Relaxed structures from a DFT study of these cases:
- tetrakis(dimethylamido)hafnium adsorbed on a full inhibitor layer of ethanol (bound by EtOH → C2H5O* + ½ H2; 5.4 per nm²) on bare Co(0001)
- the reaction Hf(NMe2)4 → C8H23HfN4* + H* (by C-H scission; Hf(NMe2)4 = tetrakis(dimethylamido)hafnium) at a full inhibitor layer of ethanol (bound by EtOH → C2H5O* + ½ H2; 5.4 per nm²) on bare Co(0001)
- the reaction [C2H5O]* + Hf(NMe2)4 → NMe2* + [C2H5O]Hf(NMe2)3 (Hf(NMe2)4 = tetrakis(dimethylamido)hafnium) at a full inhibitor layer of ethanol (bound by EtOH → C2H5O* + ½ H2; 5.4 per nm²) on bare Co(0001)
- tetrakis(dimethylamido)hafnium adsorbed on a full inhibitor layer of ethanol (bound by EtOH → C2H5O* + ½ H2; 5.4 per nm²), less one molecule per cell, on bare Co(0001)
- the reaction Hf(NMe2)4 → C8H23HfN4* + H* (by C-H scission; Hf(NMe2)4 = tetrakis(dimethylamido)hafnium) at a full inhibitor layer of ethanol (bound by EtOH → C2H5O* + ½ H2; 5.4 per nm²), less one molecule per cell, on bare Co(0001)
- the reaction [C2H5O]* + Hf(NMe2)4 → NMe2* + [C2H5O]Hf(NMe2)3 (Hf(NMe2)4 = tetrakis(dimethylamido)hafnium) at a full inhibitor layer of ethanol (bound by EtOH → C2H5O* + ½ H2; 5.4 per nm²), less one molecule per cell, on bare Co(0001)
- the reaction Hf(NMe2)4 → Hf(NMe2)3* + NMe2* (Hf(NMe2)4 = tetrakis(dimethylamido)hafnium) at a full inhibitor layer of ethanol (bound by EtOH → C2H5O* + ½ H2; 5.4 per nm²), less one molecule per cell, on bare Co(0001)

They can include metastable forms and reference structures, such as a clean host or a free molecule. Learned potentials proposed many of the starting structures, and made any amorphous part.

A slab (C24Co112H64HfN4O8, net moment 203 μB), relaxed in r2SCAN+rVV10 with the first 56 atoms held:
213
Lattice="13.0347 0 0 -6.5174 11.2884 0 0 0 30" pbc="T T F"
Co 3.724 0.537 6
Co 10.242 0.537 6
Co -0.466 1.344 6
Co 6.052 1.344 6
Co 1.862 2.15 6
Co 8.38 2.15 6
Co 4.19 2.957 6
Co 10.707 2.957 6
Co 0 3.763 6
Co 6.517 3.763 6
Co 2.328 4.569 6
Co 8.845 4.569 6
Co -1.862 5.375 6
Co 4.655 5.375 6
Co 0.465 6.182 6
Co 6.983 6.182 6
Co -3.724 6.988 6
Co 2.793 6.988 6
Co -1.397 7.794 6
Co 5.121 7.794 6
Co 0.931 8.601 6
Co 7.448 8.601 6
Co -3.259 9.407 6
Co 3.259 9.407 6
Co -0.931 10.213 6
Co 5.586 10.213 6
Co -5.121 11.02 6
Co 1.397 11.02 6
Co 5.121 0.269 8.001
Co 11.638 0.269 8.001
Co 0.931 1.075 8.001
Co 7.448 1.075 8.001
Co 3.259 1.881 8.001
Co 9.776 1.881 8.001
Co -0.931 2.688 8.001
Co 5.586 2.688 8.001
Co 1.397 3.494 8.001
Co 7.914 3.494 8.001
Co 3.724 4.3 8.001
Co 10.242 4.3 8.001
Co -0.465 5.107 8.001
Co 6.052 5.107 8.001
Co 1.862 5.913 8.001
Co 8.38 5.913 8.001
Co -2.328 6.719 8.001
Co 4.19 6.719 8.001
Co 0 7.526 8.001
Co 6.517 7.526 8.001
Co -4.19 8.332 8.001
Co 2.328 8.332 8.001
Co -1.862 9.138 8.001
Co 4.655 9.138 8.001
Co 0.466 9.945 8.001
Co 6.983 9.945 8.001
Co -3.724 10.751 8.001
Co 2.793 10.751 8.001
Co 3.704 0.559 10.025
Co 6.071 1.365 10.046
Co 0.02 3.775 10.026
Co -1.872 5.38 10.036
Co 4.656 5.369 10.026
Co 7.007 6.19 10.036
Co 2.792 6.987 10.037
Co 5.137 7.799 10.017
Co 3.27 9.431 10.022
Co -0.922 10.219 10.045
Co 5.615 10.228 10.044
Co 1.407 11.04 10.041
Co 10.247 0.559 10.097
Co -0.457 1.35 10.06
Co 1.87 2.163 10.087
Co 8.414 2.159 10.124
Co 10.712 2.948 10.101
Co 4.207 2.977 10.085
Co 6.534 3.77 10.056
Co 2.327 4.604 10.106
Co 8.86 4.572 10.068
Co 0.484 6.221 10.08
Co -3.717 7.001 10.059
Co -1.372 7.8 10.106
Co 0.921 8.602 10.091
Co 7.475 8.611 10.07
Co -3.239 9.405 10.074
Co -5.114 11.022 10.06
Co 5.072 0.305 11.887
Co -0.445 5.127 11.901
Co 6.032 5.148 11.928
Co 4.197 6.703 11.928
Co 6.504 7.529 11.945
Co 2.387 8.364 11.907
Co 4.694 9.104 11.911
Co 11.666 0.223 11.987
Co 0.904 1.1 12.019
Co 7.424 1.076 12.029
Co 3.309 1.918 12.033
Co -0.842 2.713 12.005
Co 5.636 2.699 12.021
Co 1.408 3.503 12.034
Co 7.871 3.536 12.037
Co 10.257 4.306 12.01
Co 8.346 5.866 12.028
Co -2.278 6.696 11.996
Co -4.162 8.343 12.044
Co 6.983 9.893 12.035
Co 0.517 9.977 12.013
Co 2.786 10.708 12.028
Co -3.684 10.764 12.01
Co 3.727 4.345 12.081
Co 1.869 6.009 12.133
Co -1.846 9.163 12.052
Co 9.807 1.864 12.221
Co 0.017 7.57 12.272
O 2.772 3.21 13.44
O -3.694 6.901 13.409
O -5.109 11.04 13.402
O 10.381 0.22 13.506
O 7.157 2.377 13.523
O 10.863 3.064 13.481
O -0.579 9.383 13.537
N 1.026 6.693 13.804
H -0.399 5.158 14.122
H 2.378 8.313 14.085
H 4.549 9.781 14.393
H -1.158 11.175 14.369
H 8.68 1.587 14.615
H -2.68 5.605 14.607
H -0.292 1.63 14.662
C 7.962 2.404 14.709
H 8.525 3.343 14.717
H 5.002 5.229 14.691
C 0.202 5.881 14.686
C -3.349 6.463 14.724
C 1.759 7.613 14.664
H 4.433 7.603 14.668
C -0.692 10.226 14.68
C 4.241 10.795 14.688
H 0.152 3.315 14.844
H 6.164 7.415 14.786
H -4.607 8.851 14.766
C -4.787 10.983 14.792
C 11.077 2.939 14.885
H 4.95 3.098 14.866
C 2.814 3.176 14.861
H 7.82 5.432 14.939
H -3.724 11.221 14.903
H 0.315 10.471 15.031
H 4.178 1.535 15.077
H 5.124 11.276 15.124
C -0.537 2.552 15.192
H 1.973 2.578 15.219
H 2.684 4.202 15.222
H -2.783 7.259 15.215
H 2.225 10.32 15.23
H 1.161 0.468 15.318
H 10.4 2.179 15.281
C 4.111 2.591 15.341
H -0.494 6.511 15.261
H 2.428 7.065 15.343
C 5.228 7.255 15.338
H 1.072 8.211 15.279
H 6.861 9.431 15.347
H -2.212 3.889 15.371
H 0.817 5.322 15.409
H -2.496 9.331 15.411
C -5.101 9.624 15.361
C 8.479 6.062 15.542
C 5.04 5.787 15.632
C 3.126 10.711 15.703
C -1.502 9.585 15.779
H 7.909 6.923 15.893
H 6.56 1.385 16.009
C 7.206 2.264 16.009
H -1.022 8.674 16.145
H 9.411 0.39 16.15
H 6.602 3.144 16.225
H 5.865 5.402 16.236
H 4.106 5.624 16.178
H -0.397 2.404 16.268
H 4.205 2.691 16.426
H 8.803 5.487 16.416
H -4.75 9.547 16.395
O 5.229 8.02 16.514
H 3.428 10.035 16.506
H -1.609 10.279 16.618
H 7.934 2.153 16.82
H 11.566 0.548 17.511
H 6.368 10.659 17.578
H 2.241 8.325 17.668
H 1.717 6.646 17.846
C 5.609 11.167 18.184
C 2.111 7.515 18.397
Hf 4.99 8.234 18.428
H 6.159 5.671 18.578
H 7.889 6.019 18.72
N 4.738 10.21 18.834
H 9.572 0.2 18.908
H 12.654 0.512 18.912
N 3.359 7.214 19.071
H 1.333 7.839 19.106
C 6.916 6.143 19.218
H 2.862 5.213 19.539
N 6.593 7.537 19.455
C 3.675 10.858 19.567
H -4.458 8.149 19.849
C 3.214 6.138 20.024
H 3.024 10.116 20.034
H 6.945 5.569 20.156
C 7.57 8.19 20.292
H 10.586 0.221 20.361
H 7.305 9.239 20.438
H 4.168 5.926 20.51
H 2.485 6.388 20.808
H 7.635 7.717 21.283

A slab (C16Co112H41NO7, net moment 202.6 μB), relaxed in r2SCAN+rVV10 with the first 56 atoms held:
177
Lattice="13.0347 0 0 -6.5174 11.2884 0 0 0 30" pbc="T T F"
Co 3.724 0.537 6
Co 10.242 0.537 6
Co -0.466 1.344 6
Co 6.052 1.344 6
Co 1.862 2.15 6
Co 8.38 2.15 6
Co 4.19 2.957 6
Co 10.707 2.957 6
Co 0 3.763 6
Co 6.517 3.763 6
Co 2.328 4.569 6
Co 8.845 4.569 6
Co -1.862 5.375 6
Co 4.655 5.375 6
Co 0.465 6.182 6
Co 6.983 6.182 6
Co -3.724 6.988 6
Co 2.793 6.988 6
Co -1.397 7.794 6
Co 5.121 7.794 6
Co 0.931 8.601 6
Co 7.448 8.601 6
Co -3.259 9.407 6
Co 3.259 9.407 6
Co -0.931 10.213 6
Co 5.586 10.213 6
Co -5.121 11.02 6
Co 1.397 11.02 6
Co 5.121 0.269 8.001
Co 11.638 0.269 8.001
Co 0.931 1.075 8.001
Co 7.448 1.075 8.001
Co 3.259 1.881 8.001
Co 9.776 1.881 8.001
Co -0.931 2.688 8.001
Co 5.586 2.688 8.001
Co 1.397 3.494 8.001
Co 7.914 3.494 8.001
Co 3.724 4.3 8.001
Co 10.242 4.3 8.001
Co -0.465 5.107 8.001
Co 6.052 5.107 8.001
Co 1.862 5.913 8.001
Co 8.38 5.913 8.001
Co -2.328 6.719 8.001
Co 4.19 6.719 8.001
Co 0 7.526 8.001
Co 6.517 7.526 8.001
Co -4.19 8.332 8.001
Co 2.328 8.332 8.001
Co -1.862 9.138 8.001
Co 4.655 9.138 8.001
Co 0.466 9.945 8.001
Co 6.983 9.945 8.001
Co -3.724 10.751 8.001
Co 2.793 10.751 8.001
Co 10.241 0.536 10.04
Co 3.704 0.555 10.034
Co 6.547 3.763 10.046
Co 8.867 4.589 10.007
Co -1.849 5.369 10.044
Co 4.655 5.373 10.008
Co -1.371 7.813 10.037
Co 5.159 7.798 10.021
Co -3.263 9.418 10.041
Co 5.602 10.238 10.039
Co -5.118 11.03 10.047
Co 1.395 11.033 10.049
Co -0.466 1.366 10.052
Co 6.064 1.355 10.051
Co 8.407 2.146 10.096
Co 1.882 2.162 10.068
Co 10.718 2.945 10.105
Co 4.21 2.972 10.088
Co 0.023 3.771 10.062
Co 2.344 4.616 10.083
Co 0.489 6.206 10.058
Co 7 6.201 10.056
Co -3.721 7.016 10.052
Co 2.798 7.018 10.081
Co 0.968 8.622 10.135
Co 7.464 8.623 10.118
Co 3.265 9.406 10.051
Co -0.909 10.222 10.05
Co 5.062 0.29 11.903
Co 6.037 5.104 11.895
Co -2.319 6.716 11.886
Co 4.264 6.707 11.922
Co 4.687 9.108 11.906
Co 11.628 0.281 11.981
Co 0.88 1.138 11.988
Co 7.412 1.052 12.036
Co 9.781 1.89 12.048
Co 5.656 2.686 12.035
Co 1.471 3.519 11.984
Co 7.968 3.529 12.041
Co -0.434 5.139 12.009
Co 8.39 5.892 12.01
Co -0.066 7.566 12.019
Co -1.903 9.163 11.998
Co 6.929 9.948 12.028
Co -3.697 10.749 12.03
Co 2.744 10.678 12.018
Co 3.309 1.91 12.064
Co -0.874 2.739 12.064
Co 3.759 4.318 12.055
Co 10.245 4.299 12.051
Co 1.847 5.991 12.109
Co 6.552 7.527 12.095
Co -4.155 8.298 12.084
Co 0.451 9.974 12.102
Co 2.353 8.323 12.155
O 10.259 0.397 13.425
O 7.064 2.458 13.428
O -1.367 4.136 13.441
O -5.151 11.089 13.359
O 2.759 3.265 13.47
O 7.949 7.145 13.504
O -0.628 9.032 13.486
N 2.296 7.07 13.767
H 4.444 6.976 13.85
H 0.272 7.03 14.346
C 3.55 6.976 14.499
H 4.597 10.148 14.481
H 6.12 5.604 14.681
H -2.612 7.869 14.697
C 4.075 11.095 14.683
C 1.378 0.008 14.764
C 7.01 2.508 14.846
C 2.293 3.518 14.79
C -1.418 4.398 14.837
H 1.931 4.55 14.815
H 8.633 5.718 14.817
C 8.006 6.619 14.834
C 1.258 7.137 14.789
C -1.068 9.34 14.809
H -1.692 10.24 14.753
H 5.257 1.29 14.911
H 0.496 0.605 15.028
H 2.272 0.595 15.009
H 1.432 2.865 14.985
H -2.145 5.202 15.002
H 2.135 10.239 14.954
H 6.768 0.401 15.074
H 6.529 3.447 15.138
H 3.599 6.066 15.113
H 11.292 0.467 15.203
H 8.039 2.525 15.227
H 10.305 2.741 15.207
H -0.436 4.765 15.156
H 3.68 7.845 15.166
H -4.26 9.403 15.187
H 7.009 9.399 15.229
H 1.305 8.084 15.345
C 6.251 1.314 15.364
C 6.631 6.296 15.358
H 6.028 7.202 15.439
C -1.859 8.202 15.416
H -0.192 9.575 15.424
H -1.016 2.399 15.479
H 1.387 6.329 15.525
H 8.492 7.354 15.482
C -5.136 9.976 15.49
C 2.847 10.845 15.522
C -1.796 3.153 15.598
H 4.268 3.871 15.56
H -1.23 7.35 15.673
H 8.882 0.495 15.799
C 3.373 3.305 15.826
H 3.645 2.254 15.906
H 6.699 5.835 16.347
H -2.364 8.538 16.325
H 3.116 10.311 16.437
H 6.152 1.341 16.452
H -5.109 10.125 16.572
H -1.916 3.367 16.663
H 3.026 3.647 16.805

A molecule (C8H23HfN3O), relaxed in r2SCAN+rVV10:
36
C8H23HfN3O
C -0.038 0.334 -3.804
C 1.133 0.784 -2.951
O 0.924 0.492 -1.602
H -0.957 0.821 -3.472
H -0.174 -0.747 -3.725
H 0.126 0.583 -4.854
H 2.053 0.29 -3.289
H 1.287 1.865 -3.069
Hf 0.198 0.041 0.134
C 0.648 -2.814 1.46
N 0.114 -1.965 0.421
C -0.512 -2.727 -0.642
H 1.399 -3.517 1.068
H 1.121 -2.21 2.236
H -0.141 -3.417 1.933
H -1.353 -3.33 -0.268
H 0.194 -3.413 -1.133
H -0.913 -2.061 -1.415
C 2.775 0.768 1.481
N 1.333 0.842 1.613
C 0.934 1.587 2.786
H 3.056 0.217 0.577
H 3.235 0.252 2.336
H 3.234 1.766 1.413
H -0.154 1.642 2.849
H 1.303 1.116 3.709
H 1.328 2.615 2.769
C -1.895 2.135 0.045
N -1.695 0.734 0.362
C -2.928 0.071 0.715
H -0.947 2.612 -0.231
H -2.589 2.274 -0.797
H -2.3 2.692 0.903
H -2.742 -0.981 0.936
H -3.391 0.526 1.603
H -3.669 0.125 -0.097

A slab (C22Co112H59HfN4O7, net moment 202.4 μB), relaxed in r2SCAN+rVV10 with the first 56 atoms held:
205
Lattice="13.0347 0 0 -6.5174 11.2884 0 0 0 30" pbc="T T F"
Co 3.724 0.537 6
Co 10.242 0.537 6
Co -0.466 1.344 6
Co 6.052 1.344 6
Co 1.862 2.15 6
Co 8.38 2.15 6
Co 4.19 2.957 6
Co 10.707 2.957 6
Co 0 3.763 6
Co 6.517 3.763 6
Co 2.328 4.569 6
Co 8.845 4.569 6
Co -1.862 5.375 6
Co 4.655 5.375 6
Co 0.465 6.182 6
Co 6.983 6.182 6
Co -3.724 6.988 6
Co 2.793 6.988 6
Co -1.397 7.794 6
Co 5.121 7.794 6
Co 0.931 8.601 6
Co 7.448 8.601 6
Co -3.259 9.407 6
Co 3.259 9.407 6
Co -0.931 10.213 6
Co 5.586 10.213 6
Co -5.121 11.02 6
Co 1.397 11.02 6
Co 5.121 0.269 8.001
Co 11.638 0.269 8.001
Co 0.931 1.075 8.001
Co 7.448 1.075 8.001
Co 3.259 1.881 8.001
Co 9.776 1.881 8.001
Co -0.931 2.688 8.001
Co 5.586 2.688 8.001
Co 1.397 3.494 8.001
Co 7.914 3.494 8.001
Co 3.724 4.3 8.001
Co 10.242 4.3 8.001
Co -0.465 5.107 8.001
Co 6.052 5.107 8.001
Co 1.862 5.913 8.001
Co 8.38 5.913 8.001
Co -2.328 6.719 8.001
Co 4.19 6.719 8.001
Co 0 7.526 8.001
Co 6.517 7.526 8.001
Co -4.19 8.332 8.001
Co 2.328 8.332 8.001
Co -1.862 9.138 8.001
Co 4.655 9.138 8.001
Co 0.466 9.945 8.001
Co 6.983 9.945 8.001
Co -3.724 10.751 8.001
Co 2.793 10.751 8.001
Co 3.716 0.557 10.036
Co -0.45 1.341 10.05
Co 6.063 1.356 10.011
Co 6.535 3.788 10.034
Co 4.668 5.385 10.042
Co 0.449 6.207 10.035
Co 2.809 6.998 10.042
Co -3.234 9.429 10.039
Co 1.41 11.021 10.044
Co 10.256 0.552 10.063
Co 1.864 2.157 10.11
Co 8.402 2.153 10.054
Co 4.199 2.968 10.075
Co 10.718 2.964 10.066
Co 0.027 3.781 10.055
Co 2.342 4.566 10.072
Co 8.865 4.581 10.065
Co -1.851 5.377 10.065
Co 6.994 6.189 10.065
Co -3.71 6.984 10.05
Co -1.393 7.804 10.1
Co 5.141 7.795 10.102
Co 0.949 8.609 10.084
Co 7.458 8.606 10.053
Co 3.281 9.43 10.083
Co -0.917 10.22 10.074
Co 5.592 10.218 10.064
Co -5.109 11.025 10.062
Co 5.109 0.324 11.931
Co 7.41 1.082 11.945
Co -0.883 2.694 11.933
Co 5.64 2.702 11.936
Co 7.927 3.477 11.943
Co 1.81 5.925 11.909
Co -4.13 8.344 11.923
Co 11.644 0.256 12.009
Co 0.888 1.106 12.034
Co 3.305 1.909 12.037
Co 10.219 4.262 12.042
Co -0.416 5.111 12.041
Co 6.005 5.072 12.035
Co 8.392 5.902 12.013
Co 4.146 6.686 12.031
Co -2.364 6.753 12.026
Co 6.564 7.575 12.043
Co 2.381 8.337 12.019
Co 6.966 9.909 12.022
Co -3.661 10.762 12.03
Co 2.718 10.75 12.025
Co 9.768 1.936 12.055
Co 1.398 3.506 12.129
Co 3.735 4.321 12.064
Co 0.041 7.564 12.059
Co 4.696 9.117 12.057
Co -1.858 9.156 12.072
Co 0.476 9.976 12.064
O 10.243 0.524 13.38
O -1.858 5.393 13.384
O 6.985 6.15 13.392
O 3.735 8.061 13.445
O -5.106 11.021 13.377
O 2.862 3.197 13.465
O -0.475 8.917 13.463
C 10.359 0.48 14.796
H 8.217 4.239 14.768
C -1.805 5.428 14.804
C 7.056 6.044 14.808
H 1.801 6.761 14.769
C -5.131 10.974 14.797
C 3.102 3.104 14.868
H -0.963 3.465 14.948
H 6.482 3.966 14.941
H 3.324 5.87 14.86
C 3.56 7.996 14.854
H -4.044 9.118 14.897
C -0.535 9.056 14.876
H -2.088 10.542 14.884
H -0.456 11.213 14.868
H 7.232 8.942 14.957
H 0.428 0.104 15.134
H 11.053 1.271 15.103
H 8.543 1.59 15.124
H 3.532 2.116 15.075
H 10.314 3.509 15.128
H 3.86 3.85 15.131
H -0.897 5.972 15.093
H 4.29 10.805 15.066
H 2.19 0.328 15.173
C 7.307 4.617 15.243
H -2.674 5.996 15.165
H 6.11 6.417 15.223
H 7.863 6.701 15.156
C 2.795 6.752 15.23
H 3.025 8.899 15.179
H 1.826 11.124 15.173
H 4.55 8.005 15.325
H -1.177 8.257 15.269
H 0.478 8.904 15.272
C -4.965 9.557 15.296
C -1.077 10.411 15.277
H 1.092 2.557 15.389
C -1.794 4.03 15.376
H 1.397 4.299 15.396
C 9.009 0.656 15.453
C 1.825 3.325 15.642
H 7.427 4.564 16.329
H 2.679 6.679 16.315
H -4.924 9.537 16.388
H -1.103 10.502 16.367
H 9.11 0.675 16.542
H -1.681 4.06 16.464
H 2.015 3.287 16.719
H 5.486 9.583 16.675
H 0.257 7.16 17.007
H 5.05 5.49 17.22
H 4.292 3.903 17.391
H 3.939 9.967 17.437
H 6.824 7.656 17.587
H 1.095 9.516 17.6
C 4.962 9.639 17.639
C 4.759 4.727 17.949
H 0.842 5.815 17.997
C 0.544 6.865 18.027
H 5.46 10.423 18.231
N 4.966 8.368 18.324
H 5.679 4.325 18.403
N 1.623 7.679 18.535
C 6.311 7.871 18.537
C 1.281 9.086 18.597
H -0.357 6.95 18.655
N 3.86 5.276 18.941
H 6.297 6.935 19.111
H 6.933 8.589 19.095
H 2.097 9.665 19.052
Hf 3.493 7.263 19.197
H 0.385 9.264 19.21
H 2.849 3.466 19.358
C 3.408 4.263 19.872
H 4.247 3.784 20.4
H 2.747 4.696 20.627
N 3.453 7.648 21.202
H 5.496 8.134 21.315
H 1.403 7.277 21.448
C 2.282 7.533 22.044
C 4.619 8.046 21.962
H 4.472 9.022 22.451
H 2.066 8.477 22.569
H 2.406 6.757 22.815
H 4.86 7.32 22.753

A slab (C22Co112H59HfN4O7, net moment 202.4 μB), relaxed in r2SCAN+rVV10 with the first 56 atoms held:
205
Lattice="13.0347 0 0 -6.5174 11.2884 0 0 0 30" pbc="T T F"
Co 3.724 0.537 6
Co 10.242 0.537 6
Co -0.466 1.344 6
Co 6.052 1.344 6
Co 1.862 2.15 6
Co 8.38 2.15 6
Co 4.19 2.957 6
Co 10.707 2.957 6
Co 0 3.763 6
Co 6.517 3.763 6
Co 2.328 4.569 6
Co 8.845 4.569 6
Co -1.862 5.375 6
Co 4.655 5.375 6
Co 0.465 6.182 6
Co 6.983 6.182 6
Co -3.724 6.988 6
Co 2.793 6.988 6
Co -1.397 7.794 6
Co 5.121 7.794 6
Co 0.931 8.601 6
Co 7.448 8.601 6
Co -3.259 9.407 6
Co 3.259 9.407 6
Co -0.931 10.213 6
Co 5.586 10.213 6
Co -5.121 11.02 6
Co 1.397 11.02 6
Co 5.121 0.269 8.001
Co 11.638 0.269 8.001
Co 0.931 1.075 8.001
Co 7.448 1.075 8.001
Co 3.259 1.881 8.001
Co 9.776 1.881 8.001
Co -0.931 2.688 8.001
Co 5.586 2.688 8.001
Co 1.397 3.494 8.001
Co 7.914 3.494 8.001
Co 3.724 4.3 8.001
Co 10.242 4.3 8.001
Co -0.465 5.107 8.001
Co 6.052 5.107 8.001
Co 1.862 5.913 8.001
Co 8.38 5.913 8.001
Co -2.328 6.719 8.001
Co 4.19 6.719 8.001
Co 0 7.526 8.001
Co 6.517 7.526 8.001
Co -4.19 8.332 8.001
Co 2.328 8.332 8.001
Co -1.862 9.138 8.001
Co 4.655 9.138 8.001
Co 0.466 9.945 8.001
Co 6.983 9.945 8.001
Co -3.724 10.751 8.001
Co 2.793 10.751 8.001
Co 3.715 0.556 10.037
Co -0.451 1.34 10.047
Co 6.063 1.354 10.01
Co 6.535 3.786 10.032
Co 4.667 5.386 10.043
Co 0.45 6.207 10.035
Co -3.711 6.984 10.049
Co 2.81 6.996 10.043
Co -3.235 9.429 10.04
Co 1.41 11.021 10.044
Co 10.256 0.552 10.065
Co 1.866 2.156 10.109
Co 8.403 2.152 10.053
Co 4.199 2.967 10.077
Co 10.718 2.963 10.065
Co 0.027 3.781 10.054
Co 2.343 4.564 10.072
Co 8.866 4.582 10.066
Co -1.849 5.375 10.064
Co 6.996 6.187 10.062
Co -1.393 7.804 10.101
Co 5.138 7.793 10.102
Co 0.949 8.609 10.082
Co 7.458 8.606 10.051
Co 3.28 9.43 10.081
Co -0.919 10.217 10.073
Co 5.592 10.219 10.063
Co -5.108 11.023 10.06
Co 5.11 0.323 11.93
Co 7.412 1.08 11.944
Co -0.881 2.695 11.932
Co 5.642 2.7 11.936
Co 7.927 3.475 11.942
Co 1.811 5.924 11.909
Co -4.132 8.344 11.922
Co 11.644 0.259 12.009
Co 0.889 1.107 12.029
Co 3.306 1.906 12.041
Co 10.221 4.261 12.042
Co -0.415 5.111 12.047
Co 6.006 5.069 12.024
Co 8.392 5.901 12.019
Co 4.141 6.687 12.045
Co -2.364 6.754 12.023
Co 6.56 7.574 12.039
Co 2.382 8.335 12.014
Co 6.966 9.908 12.02
Co 2.72 10.75 12.029
Co -3.662 10.76 12.035
Co 9.767 1.936 12.056
Co 1.402 3.507 12.127
Co 3.735 4.325 12.071
Co 0.044 7.564 12.058
Co 4.695 9.117 12.054
Co -1.861 9.156 12.081
Co 0.474 9.974 12.062
O 10.249 0.519 13.384
O -1.865 5.396 13.382
O 6.971 6.151 13.383
O -5.113 11.026 13.373
O 2.869 3.196 13.464
O 3.733 8.076 13.451
O -0.467 8.913 13.46
C 10.382 0.49 14.799
C -1.874 5.445 14.803
C 6.93 6.055 14.8
H 1.794 6.825 14.784
C -5.158 10.995 14.793
H -0.503 11.22 14.84
C 3.047 3.112 14.877
H 6.414 3.962 14.909
H 8.149 4.287 14.867
C 3.519 8.105 14.856
H 7.095 9.006 14.945
H -4.173 9.085 14.933
C -0.466 9.064 14.874
H -1.029 3.49 15.02
H -2.096 10.465 14.956
H 0.422 0.179 15.113
H 11.061 1.299 15.09
H 3.49 2.135 15.108
H 10.241 3.523 15.079
H -2.757 6.016 15.119
H -0.98 5.992 15.126
H 3.318 5.98 15.071
H 5.939 6.392 15.13
H 2.966 9.021 15.099
H 4.339 10.828 15.072
H 2.193 0.308 15.174
H 8.561 1.58 15.164
H 1.015 2.544 15.237
H 3.773 3.878 15.177
H 7.679 6.744 15.208
H 0.572 8.972 15.216
H 1.855 11.113 15.174
H 1.309 4.284 15.335
C 7.194 4.641 15.266
C 2.754 6.886 15.309
H -1.04 8.235 15.307
C -5.078 9.576 15.304
C -1.058 10.392 15.291
C -1.89 4.052 15.387
H 4.497 8.163 15.353
C 9.036 0.642 15.468
C 1.724 3.302 15.575
H 7.232 4.603 16.358
H 2.572 6.931 16.388
H -5.07 9.563 16.397
H -1.026 10.495 16.38
H -1.852 4.091 16.479
H 9.147 0.636 16.556
H 1.836 3.221 16.659
H 6.147 7.872 16.965
H 0.498 5.897 17.16
H 4.551 9.774 17.241
H 0.697 8.4 17.363
H 3.944 5.137 17.48
C 6.033 7.668 18.039
H 3.666 3.525 18.15
H 5.311 4.184 18.074
C 0.689 5.85 18.244
H 6.17 6.595 18.193
C 4.259 4.443 18.274
C 4.551 9.517 18.313
C 0.851 8.226 18.439
H 1.185 4.899 18.454
N 4.744 8.1 18.534
H 6.859 8.188 18.551
H -0.291 5.836 18.744
N 1.499 6.958 18.698
H 3.599 9.856 18.733
H 1.45 9.06 18.824
H 5.347 10.112 18.789
H -0.134 8.284 18.926
Hf 3.375 6.928 19.508
N 4.079 5.034 19.585
H 3.888 3.215 20.642
H 5.533 3.861 20.572
C 4.474 4.145 20.652
N 3.19 7.676 21.389
H 5.215 8.23 21.494
H 4.324 4.629 21.618
H 1.134 7.326 21.602
C 4.306 8.271 22.099
C 1.968 7.753 22.162
H 4.114 9.327 22.344
H 1.712 8.794 22.412
H 4.507 7.75 23.046
H 2.054 7.206 23.112
